Relaxed surfaces of MnGeTeO6 (P312)

Miller indices refer to the conventional cell with roughly a = 5.0 Å, c = 4.6 Å. A slab's termination, or an adsorbate's site, needn't be the most stable one. Unless it was free, the lattice is the bulk crystal's, which may come from another functional.

A (0001) slab with H2O added as an adsorbate (8 Ge, 2 H, 8 Mn, 49 O and 8 Te atoms), relaxed in r2SCAN+U with the first 22 atoms held:
75
Lattice="8.6807 0 0 0 10.0236 0 0 0 23.6733" pbc="T T F"
Mn 8.664 5.002 6.562
Mn 8.664 10.011 6.563
O 1.628 0.938 7.145
O 7.054 0.985 7.137
O 8.669 3.096 7.116
O 6.044 3.462 7.146
O 1.628 5.95 7.146
O 7.054 5.997 7.139
O 8.669 8.106 7.116
O 6.044 8.473 7.145
O 4.304 0.633 7.186
O 2.675 3.49 7.16
O 4.304 5.646 7.188
O 2.674 8.501 7.159
Te 1.483 2.528 8.25
Ge 7.192 2.533 8.245
Ge 2.928 4.996 8.208
Te 5.744 5.002 8.206
Ge 7.193 7.545 8.246
Ge 2.927 10.008 8.207
Te 5.743 10.013 8.204
Te 1.484 7.539 8.25
O 8.658 1.809 9.229
O 8.658 6.822 9.231
O 2.772 1.566 9.286
O 5.923 1.608 9.273
O 7.153 4.136 9.266
O 1.534 4.157 9.279
O 4.321 4.292 9.315
O 2.77 6.577 9.288
O 5.923 6.622 9.273
O 7.15 9.147 9.269
O 1.538 9.167 9.282
O 4.32 9.304 9.312
Mn 8.67 0.014 10.611
Mn 4.344 2.485 10.569
Mn 8.674 5.033 10.614
Mn 4.343 7.505 10.563
O 4.324 0.681 11.926
O 1.573 0.889 11.883
O 7.117 0.942 11.911
O 8.658 3.228 11.871
O 2.779 3.405 11.88
O 5.9 3.368 11.877
O 4.321 5.722 11.932
O 1.575 5.911 11.913
O 7.114 5.955 11.897
O 8.656 8.239 11.873
O 2.812 8.39 11.914
O 5.879 8.38 11.911
Te 1.41 2.507 12.948
Ge 2.864 4.988 12.912
Te 5.819 4.982 12.919
Ge 2.857 10.004 12.919
Te 5.818 10.014 12.941
Ge 7.264 2.524 12.984
Te 1.4 7.533 12.979
Ge 7.261 7.535 12.98
O 2.743 1.539 13.984
O 5.946 1.586 14.037
O 8.659 1.885 14
O 7.012 4.032 14.023
O 1.701 4.059 14.035
O 4.322 4.388 14.011
O 2.712 6.526 14.044
O 5.965 6.569 14.035
O 8.643 6.894 14.005
O 7.003 9.042 14.036
O 1.706 9.079 14.03
O 4.322 9.444 14.067
Mn 4.325 7.533 14.59
Mn 4.338 2.514 14.832
H 2.352 3.706 15.613
O 2.946 3.276 16.29
H 2.377 2.637 16.735

A (0001) slab with NH3 added as an adsorbate (8 Ge, 3 H, 8 Mn, 1 N, 48 O and 8 Te atoms), relaxed in r2SCAN+U with the first 22 atoms held:
76
Lattice="8.6807 0 0 0 10.0236 0 0 0 23.6733" pbc="T T F"
Mn 8.664 5.002 6.562
Mn 8.664 10.011 6.563
O 1.628 0.938 7.145
O 7.054 0.985 7.137
O 8.669 3.096 7.116
O 6.044 3.462 7.146
O 1.628 5.95 7.146
O 7.054 5.997 7.139
O 8.669 8.106 7.116
O 6.044 8.473 7.145
O 4.304 0.633 7.186
O 2.675 3.49 7.16
O 4.304 5.646 7.188
O 2.674 8.501 7.159
Te 1.483 2.528 8.25
Ge 7.192 2.533 8.245
Ge 2.928 4.996 8.208
Te 5.744 5.002 8.206
Ge 7.193 7.545 8.246
Ge 2.927 10.008 8.207
Te 5.743 10.013 8.204
Te 1.484 7.539 8.25
O 8.658 1.808 9.228
O 8.658 6.823 9.231
O 2.771 1.566 9.286
O 5.923 1.609 9.272
O 7.154 4.137 9.266
O 1.534 4.157 9.279
O 4.32 4.294 9.315
O 2.769 6.577 9.289
O 5.923 6.622 9.273
O 7.149 9.146 9.27
O 1.539 9.165 9.284
O 4.32 9.303 9.311
Mn 8.677 0.012 10.612
Mn 4.341 2.487 10.571
Mn 8.674 5.028 10.616
Mn 4.338 7.499 10.563
O 4.325 0.678 11.92
O 1.576 0.883 11.88
O 7.118 0.936 11.897
O 8.658 3.219 11.859
O 2.788 3.399 11.874
O 5.9 3.366 11.875
O 4.321 5.723 11.946
O 1.58 5.907 11.912
O 7.113 5.949 11.898
O 8.66 8.233 11.875
O 2.823 8.381 11.923
O 5.874 8.37 11.913
Te 1.412 2.507 12.944
Ge 2.862 4.977 12.922
Te 5.82 4.975 12.924
Ge 2.857 10.004 12.918
Te 5.822 10.013 12.932
Ge 7.269 2.519 12.975
Te 1.403 7.524 12.982
Ge 7.264 7.529 12.978
O 2.739 1.536 13.984
O 5.957 1.582 14.027
O 8.661 1.875 13.989
O 7.02 4.025 14.02
O 1.693 4.053 14.021
O 4.325 4.381 14.022
O 5.976 6.559 14.043
O 8.645 6.889 14.007
O 7.004 9.038 14.029
O 1.711 9.072 14.032
O 2.706 6.515 14.057
O 4.325 9.455 14.068
Mn 4.329 7.536 14.532
Mn 4.347 2.494 14.835
H 2.36 3.586 15.87
N 3.022 3.058 16.454
H 2.497 2.282 16.843
H 3.313 3.653 17.219

A (0001) slab with NH3 added as an adsorbate (8 Ge, 3 H, 8 Mn, 1 N, 48 O and 8 Te atoms), relaxed in r2SCAN+U with the first 22 atoms held:
76
Lattice="8.6807 0 0 0 10.0236 0 0 0 23.6733" pbc="T T F"
Mn 8.664 5.002 6.562
Mn 8.664 10.011 6.563
O 1.628 0.938 7.145
O 7.054 0.985 7.137
O 8.669 3.096 7.116
O 6.044 3.462 7.146
O 1.628 5.95 7.146
O 7.054 5.997 7.139
O 8.669 8.106 7.116
O 6.044 8.473 7.145
O 4.304 0.633 7.186
O 2.675 3.49 7.16
O 4.304 5.646 7.188
O 2.674 8.501 7.159
Te 1.483 2.528 8.25
Ge 7.192 2.533 8.245
Ge 2.928 4.996 8.208
Te 5.744 5.002 8.206
Ge 7.193 7.545 8.246
Ge 2.927 10.008 8.207
Te 5.743 10.013 8.204
Te 1.484 7.539 8.25
O 8.658 1.808 9.228
O 8.659 6.823 9.232
O 2.771 1.566 9.286
O 5.923 1.608 9.273
O 7.153 4.136 9.266
O 1.534 4.157 9.279
O 4.321 4.294 9.316
O 2.77 6.577 9.288
O 5.923 6.622 9.273
O 7.15 9.146 9.27
O 1.539 9.166 9.283
O 4.32 9.303 9.312
Mn 8.673 0.016 10.61
Mn 4.342 2.486 10.569
Mn 8.674 5.034 10.615
Mn 4.341 7.502 10.561
O 4.324 0.682 11.923
O 1.574 0.89 11.882
O 7.118 0.939 11.901
O 8.656 3.224 11.861
O 2.786 3.404 11.876
O 5.9 3.369 11.876
O 4.32 5.727 11.949
O 1.577 5.914 11.914
O 7.112 5.954 11.901
O 8.655 8.238 11.876
O 2.82 8.388 11.924
O 5.871 8.373 11.918
Te 1.41 2.513 12.946
Ge 2.86 4.981 12.923
Te 5.82 4.978 12.925
Ge 2.855 10.01 12.92
Te 5.82 10.016 12.935
Ge 7.268 2.523 12.976
Te 1.4 7.531 12.981
Ge 7.262 7.533 12.982
O 2.737 1.541 13.987
O 5.955 1.587 14.028
O 8.659 1.881 13.992
O 7.018 4.028 14.022
O 1.696 4.056 14.025
O 4.324 4.385 14.022
O 5.974 6.562 14.047
O 8.644 6.896 14.01
O 7.001 9.042 14.034
O 1.709 9.078 14.033
O 2.703 6.522 14.056
O 4.323 9.461 14.071
Mn 4.326 7.54 14.527
Mn 4.343 2.499 14.833
H 2.377 3.596 15.933
N 3.036 3.035 16.486
H 2.504 2.247 16.84
H 3.339 3.588 17.277

A (0001) slab (8 Ge, 8 Mn, 48 O and 8 Te atoms), relaxed in r2SCAN+U with the first 22 atoms held:
72
Lattice="8.6807 0 0 0 10.0236 0 0 0 23.6733" pbc="T T F"
Mn 8.664 5.002 6.562
Mn 8.664 10.011 6.563
O 1.628 0.938 7.145
O 7.054 0.985 7.137
O 8.669 3.096 7.116
O 6.044 3.462 7.146
O 1.628 5.95 7.146
O 7.054 5.997 7.139
O 8.669 8.106 7.116
O 6.044 8.473 7.145
O 4.304 0.633 7.186
O 2.675 3.49 7.16
O 4.304 5.646 7.188
O 2.674 8.501 7.159
Te 1.483 2.528 8.25
Ge 7.192 2.533 8.245
Ge 2.928 4.996 8.208
Te 5.744 5.002 8.206
Ge 7.193 7.545 8.246
Ge 2.927 10.008 8.207
Te 5.743 10.013 8.204
Te 1.484 7.539 8.25
O 8.658 1.809 9.229
O 8.659 6.821 9.23
O 2.77 1.565 9.287
O 5.921 1.61 9.272
O 7.152 4.135 9.269
O 1.538 4.154 9.283
O 4.32 4.294 9.316
O 2.77 6.577 9.288
O 5.922 6.622 9.273
O 7.152 9.148 9.268
O 1.538 9.167 9.282
O 4.32 9.306 9.315
Mn 8.679 0.02 10.614
Mn 4.338 2.486 10.564
Mn 8.678 5.031 10.614
Mn 4.338 7.5 10.564
O 1.582 0.899 11.908
O 7.11 0.94 11.893
O 8.66 3.224 11.865
O 2.811 3.384 11.911
O 5.88 3.363 11.897
O 1.582 5.91 11.907
O 7.112 5.952 11.893
O 8.66 8.237 11.866
O 2.812 8.395 11.912
O 5.879 8.374 11.898
O 4.319 0.698 11.951
O 4.319 5.71 11.95
Ge 2.852 4.986 12.933
Te 5.824 4.99 12.929
Ge 2.852 9.998 12.934
Te 5.824 10.001 12.93
Te 1.403 2.518 12.975
Ge 7.268 2.521 12.973
Te 1.403 7.529 12.975
Ge 7.268 7.533 12.973
O 2.713 1.522 14.043
O 5.969 1.567 14.035
O 8.646 1.872 13.993
O 7.014 4.028 14.021
O 1.702 4.06 14.033
O 2.714 6.533 14.042
O 5.969 6.579 14.034
O 8.645 6.886 13.995
O 7.014 9.039 14.022
O 1.704 9.07 14.034
O 4.328 4.423 14.064
O 4.328 9.434 14.064
Mn 4.324 2.517 14.616
Mn 4.324 7.529 14.618
